Relaxed structures: Bi(0001) on C-ended MoC(0001) (tungsten carbide structure)

The metal film is strained to fit the substrate, and the learned potential PET-MAD placed it. DFT then relaxed the substrate's upper half and the film's two nearest planes, with the rest of the film rigid.

The interface (42 Bi, 48 C and 48 Mo atoms), relaxed in r2SCAN+rVV10:
138
Lattice="11.6238 0 0 -5.8119 10.0666 0 0 0 31.2446" pbc="T T F"
Mo 0 0 5.5
Mo 2.906 0 5.5
Mo 5.812 0 5.5
Mo 8.718 0 5.5
Mo -1.453 2.517 5.5
Mo 1.453 2.517 5.5
Mo 4.359 2.517 5.5
Mo 7.265 2.517 5.5
Mo -2.906 5.034 5.5
Mo 0 5.034 5.5
Mo 2.906 5.034 5.5
Mo 5.812 5.034 5.5
Mo -4.359 7.55 5.5
Mo -1.453 7.55 5.5
Mo 1.453 7.55 5.5
Mo 4.359 7.55 5.5
C 0 1.678 6.826
C 2.906 1.678 6.826
C 5.812 1.678 6.826
C 8.718 1.678 6.826
C -1.453 4.194 6.826
C 1.453 4.194 6.826
C 4.359 4.194 6.826
C 7.265 4.194 6.826
C -2.906 6.711 6.826
C 0 6.711 6.826
C 2.906 6.711 6.826
C 5.812 6.711 6.826
C -4.359 9.228 6.826
C -1.453 9.228 6.826
C 1.453 9.228 6.826
C 4.359 9.228 6.826
Mo 0 0 8.279
Mo 2.906 0 8.279
Mo 5.812 0 8.279
Mo 8.718 0 8.279
Mo -1.453 2.517 8.279
Mo 1.453 2.517 8.279
Mo 4.359 2.517 8.279
Mo 7.265 2.517 8.279
Mo -2.906 5.033 8.279
Mo 0 5.033 8.279
Mo 2.906 5.033 8.279
Mo 5.812 5.033 8.279
Mo -4.359 7.55 8.279
Mo -1.453 7.55 8.279
Mo 1.453 7.55 8.279
Mo 4.359 7.55 8.279
C 0.003 1.682 9.624
C 2.905 1.68 9.636
C 5.807 1.676 9.649
C 8.714 1.676 9.645
C -1.452 4.194 9.633
C 1.455 4.197 9.639
C 4.351 4.194 9.641
C 7.266 4.188 9.631
C -2.901 6.71 9.618
C 0.003 6.708 9.637
C 2.9 6.705 9.637
C 5.809 6.705 9.626
C -4.357 9.229 9.618
C -1.445 9.228 9.634
C 1.448 9.231 9.642
C 4.355 9.229 9.629
Mo 2.906 0.003 11.125
Mo 5.809 0.007 11.115
Mo 1.444 2.518 11.105
Mo 4.346 2.51 11.13
Mo 10.167 2.51 11.133
Mo -2.888 5.032 11.124
Mo -0.001 5.027 11.142
Mo 2.899 5.036 11.134
Mo 5.809 5.038 11.133
Mo -4.355 7.547 11.073
Mo -1.439 7.54 11.135
Mo 4.365 7.549 11.134
Mo 1.452 7.554 11.141
Mo -5.801 10.062 11.133
Mo 2.908 10.056 11.107
Mo 7.277 2.516 11.153
C -0.046 1.642 12.308
C 2.918 1.666 12.322
C 7.33 4.255 12.307
C -2.902 6.719 12.281
C 5.823 6.73 12.305
C 2.916 6.784 12.345
C -4.354 9.213 12.296
C -1.504 9.189 12.31
C 4.406 9.204 12.316
C 5.796 1.676 12.42
C 8.734 1.668 12.351
C -1.436 4.177 12.366
C 1.423 4.178 12.377
C 4.354 4.212 12.374
C 0.035 6.687 12.383
C 1.462 9.205 12.399
Bi 8.914 0.013 13.939
Bi 6.002 3.473 13.912
Bi -4.31 7.511 13.923
Bi 1.422 2.249 13.966
Bi -0.328 9.997 14.016
Bi 2.901 5.37 14.058
Bi -1.464 4.055 14.581
Bi -0.027 6.682 14.598
Bi 6.152 9.253 16.56
Bi 5.367 6.284 16.683
Bi 3.772 2.201 16.774
Bi -2.434 9.241 16.849
Bi 6.782 1.858 16.873
Bi 7.994 4.686 16.895
Bi 4.983 0.31 19.701
Bi 9.134 1.748 19.701
Bi 1.661 3.186 19.701
Bi 5.813 4.625 19.701
Bi -1.66 6.063 19.701
Bi 2.492 7.501 19.701
Bi -4.981 8.939 19.701
Bi 2.492 0.79 21.313
Bi 6.643 2.228 21.313
Bi -0.829 3.666 21.313
Bi 3.322 5.104 21.313
Bi 7.473 6.542 21.313
Bi 0.001 7.98 21.313
Bi 4.152 9.418 21.313
Bi 0.001 1.269 23.712
Bi 4.152 2.707 23.712
Bi 8.304 4.145 23.712
Bi 0.831 5.583 23.712
Bi 4.983 7.021 23.712
Bi -2.49 8.459 23.712
Bi 1.662 9.898 23.712
Bi 4.983 0.31 25.325
Bi 9.134 1.748 25.325
Bi 1.661 3.186 25.325
Bi 5.813 4.625 25.325
Bi -1.66 6.063 25.325
Bi 2.492 7.501 25.325
Bi -4.981 8.939 25.325

The strained film alone (42 Bi atoms), relaxed in r2SCAN+rVV10:
42
Lattice="11.6238 0 0 -5.8119 10.0666 0 0 0 31.2446" pbc="T T F"
Bi 3.149 9.655 14.241
Bi 2.037 3.301 14.828
Bi 2.766 6.527 14.836
Bi -0.944 8.889 14.883
Bi -0.851 4.351 15.048
Bi 6.375 2.942 15.276
Bi 7.376 6.657 15.559
Bi 7.022 0.257 16.488
Bi 5.03 9.862 16.5
Bi 0.25 6.686 16.59
Bi -3.387 9.314 16.73
Bi 3.966 3.456 17.071
Bi 8.445 4.248 17.096
Bi 4.753 6.7 17.131
Bi 4.983 0.31 19.701
Bi 9.134 1.748 19.701
Bi 1.661 3.186 19.701
Bi 5.813 4.625 19.701
Bi -1.66 6.063 19.701
Bi 2.492 7.501 19.701
Bi -4.981 8.939 19.701
Bi 2.492 0.79 21.313
Bi 6.643 2.228 21.313
Bi -0.829 3.666 21.313
Bi 3.322 5.104 21.313
Bi 7.473 6.542 21.313
Bi 0.001 7.98 21.313
Bi 4.152 9.418 21.313
Bi 0.001 1.269 23.712
Bi 4.152 2.707 23.712
Bi 8.304 4.145 23.712
Bi 0.831 5.583 23.712
Bi 4.983 7.021 23.712
Bi -2.49 8.459 23.712
Bi 1.662 9.898 23.712
Bi 4.983 0.31 25.325
Bi 9.134 1.748 25.325
Bi 1.661 3.186 25.325
Bi 5.813 4.625 25.325
Bi -1.66 6.063 25.325
Bi 2.492 7.501 25.325
Bi -4.981 8.939 25.325

The substrate's slab alone (48 C and 48 Mo atoms), relaxed in r2SCAN+rVV10:
96
Lattice="11.6238 0 0 -5.8119 10.0666 0 0 0 31.2446" pbc="T T F"
Mo 0 0 5.5
Mo 2.906 0 5.5
Mo 5.812 0 5.5
Mo 8.718 0 5.5
Mo -1.453 2.517 5.5
Mo 1.453 2.517 5.5
Mo 4.359 2.517 5.5
Mo 7.265 2.517 5.5
Mo -2.906 5.034 5.5
Mo 0 5.034 5.5
Mo 2.906 5.034 5.5
Mo 5.812 5.034 5.5
Mo -4.359 7.55 5.5
Mo -1.453 7.55 5.5
Mo 1.453 7.55 5.5
Mo 4.359 7.55 5.5
C 0 1.678 6.826
C 2.906 1.678 6.826
C 5.812 1.678 6.826
C 8.718 1.678 6.826
C -1.453 4.194 6.826
C 1.453 4.194 6.826
C 4.359 4.194 6.826
C 7.265 4.194 6.826
C -2.906 6.711 6.826
C 0 6.711 6.826
C 2.906 6.711 6.826
C 5.812 6.711 6.826
C -4.359 9.228 6.826
C -1.453 9.228 6.826
C 1.453 9.228 6.826
C 4.359 9.228 6.826
Mo 0 0 8.279
Mo 2.906 0 8.279
Mo 5.812 0 8.279
Mo 8.718 0 8.279
Mo -1.453 2.517 8.279
Mo 1.453 2.517 8.279
Mo 4.359 2.517 8.279
Mo 7.265 2.517 8.279
Mo -2.906 5.033 8.279
Mo 0 5.033 8.279
Mo 2.906 5.033 8.279
Mo 5.812 5.033 8.279
Mo -4.359 7.55 8.279
Mo -1.453 7.55 8.279
Mo 1.453 7.55 8.279
Mo 4.359 7.55 8.279
C 0 1.678 9.635
C 2.906 1.678 9.635
C 5.812 1.678 9.635
C 8.718 1.678 9.635
C -1.453 4.194 9.635
C 1.453 4.194 9.635
C 4.359 4.194 9.635
C 7.265 4.194 9.635
C -2.906 6.711 9.635
C 0 6.711 9.635
C 2.906 6.711 9.635
C 5.812 6.711 9.635
C -4.358 9.228 9.635
C -1.453 9.228 9.635
C 1.453 9.228 9.635
C 4.359 9.228 9.635
Mo 0.001 0 11.15
Mo 2.907 0 11.15
Mo 5.813 0 11.15
Mo 8.719 0 11.15
Mo -1.452 2.517 11.15
Mo 1.454 2.517 11.15
Mo 4.36 2.517 11.15
Mo 7.266 2.517 11.15
Mo -2.905 5.034 11.15
Mo 0.001 5.034 11.15
Mo 2.907 5.034 11.15
Mo 5.813 5.034 11.15
Mo -4.358 7.55 11.15
Mo -1.452 7.55 11.15
Mo 1.454 7.55 11.15
Mo 4.36 7.55 11.15
C 0.001 1.678 12.231
C 2.907 1.678 12.231
C 5.813 1.678 12.231
C 8.719 1.678 12.231
C -1.452 4.195 12.231
C 1.454 4.195 12.231
C 4.36 4.195 12.231
C 7.266 4.195 12.231
C -2.905 6.712 12.231
C 0.001 6.712 12.231
C 2.907 6.712 12.231
C 5.813 6.712 12.231
C -4.358 9.228 12.231
C -1.452 9.228 12.231
C 1.454 9.228 12.231
C 4.36 9.228 12.231

The strained film alone (42 Bi atoms), relaxed in r2SCAN+rVV10:
42
Lattice="11.6238 0 0 -5.8119 10.0666 0 0 0 31.2446" pbc="T T F"
Bi 9.328 0.42 14.229
Bi 1.855 1.858 14.229
Bi 6.007 3.296 14.229
Bi -1.466 4.734 14.229
Bi 2.686 6.172 14.229
Bi 6.837 7.61 14.229
Bi -0.636 9.048 14.229
Bi 6.837 0.899 15.892
Bi -0.636 2.337 15.892
Bi 3.515 3.776 15.892
Bi 7.667 5.214 15.892
Bi 0.194 6.652 15.892
Bi 4.346 8.09 15.892
Bi -3.127 9.528 15.892
Bi 4.348 1.379 18.503
Bi 8.5 2.817 18.503
Bi 1.027 4.255 18.503
Bi 5.179 5.693 18.503
Bi -2.294 7.131 18.503
Bi 1.857 8.569 18.503
Bi -5.615 10.007 18.503
Bi 9.33 0.42 20.115
Bi 1.857 1.858 20.115
Bi 6.009 3.296 20.115
Bi -1.464 4.734 20.115
Bi 2.688 6.173 20.115
Bi 6.839 7.611 20.115
Bi -0.633 9.049 20.115
Bi 6.839 0.9 22.514
Bi -0.633 2.338 22.514
Bi 3.518 3.776 22.514
Bi 7.669 5.214 22.514
Bi 0.197 6.652 22.514
Bi 4.348 8.09 22.514
Bi -3.124 9.528 22.514
Bi 4.348 1.379 24.127
Bi 8.5 2.817 24.127
Bi 1.027 4.255 24.127
Bi 5.179 5.693 24.127
Bi -2.294 7.131 24.127
Bi 1.857 8.569 24.127
Bi -5.615 10.007 24.127
